Mn4GaSn3 (R3)

This crystal was derived from Mn4GaGe3 (R3; itself a constructed crystal) by replacing Ge by Sn.

How was it computed?
r2SCAN: meta-GGA DFT (VASP), gave the structure
PBEsol: plane-wave DFT (GPAW), relaxed for itself
SevenNet-l3i5: machine-learned potential, relaxed for itself

Computing times, on virtual CPUs of a shared Intel Xeon server
Method | k-points | One run
r2SCAN (VASP) | 8×8×8 | not given
PBEsol (GPAW) | 8×8×8 | 4.2 min on 8 CPUs
SevenNet-l3i5 | n/a | under 1 s on 1 CPU
PBEsol+DMFT (w2dynamics) | 6×6×6 | not given
One run is the wall time to compute the 8-atom cell from scratch, at fixed geometry with those k-points, plus any analysis of its bands, orbitals and charges, which differs between methods. DMFT's k-points and times are for primitive cells, which can have fewer atoms, and one run covers its bands and all the iterations of its loop.

r2SCAN tends to overstate a metal's moments. The formation energy's elemental references include antiferromagnetic fcc Mn. The density of states is a broadened average over interpolated bands, and can be 20% or more from the value at the Fermi level itself. The spins were started parallel, and another order may lie lower.

Where are the atoms?
The crystal is trigonal, R3 (No. 146, hexagonal axes), with a = 7.439 Å, c = 9.052 Å. Its sites are Mn 3a (0, 0, 0.988), 9b (0.0813, 0.4456, 0.146); Ga 3a (0, 0, 0.701); Sn 9b (0.2732, 0.2242, 0.233).

What is known of its stability?
At 0 K, SevenNet-l3i5 finds it unstable against strain. In r2SCAN it is unstable against its elements.

What does the calculation predict?
Formation energy (eV/atom): r2SCAN gives 0.050, PBEsol gives 0.096, SevenNet-l3i5 gives 0.148
Spin moment per atom (μB): r2SCAN gives 1.69, PBEsol gives 1.15
Volume per atom (Å³): r2SCAN gives 18.07, PBEsol gives 15.71, SevenNet-l3i5 gives 17.78
Density of states at E_F (states/eV per atom): r2SCAN gives 0.67, PBEsol gives 0.60

It has no band gap in r2SCAN, and the states at the Fermi level are mainly Mn d. Dynamical mean-field theory (PBEsol+DMFT in w2dynamics; U = 6 eV and J = 0.76 eV on Mn d) describes the paramagnet at 600 K. Such results depend on U and J. The paramagnet is a bad metal, in which d electrons of Mn scatter too strongly to form quasiparticles, so it has no mass enhancement. It has unscreened d moments of up to 3.3 μB.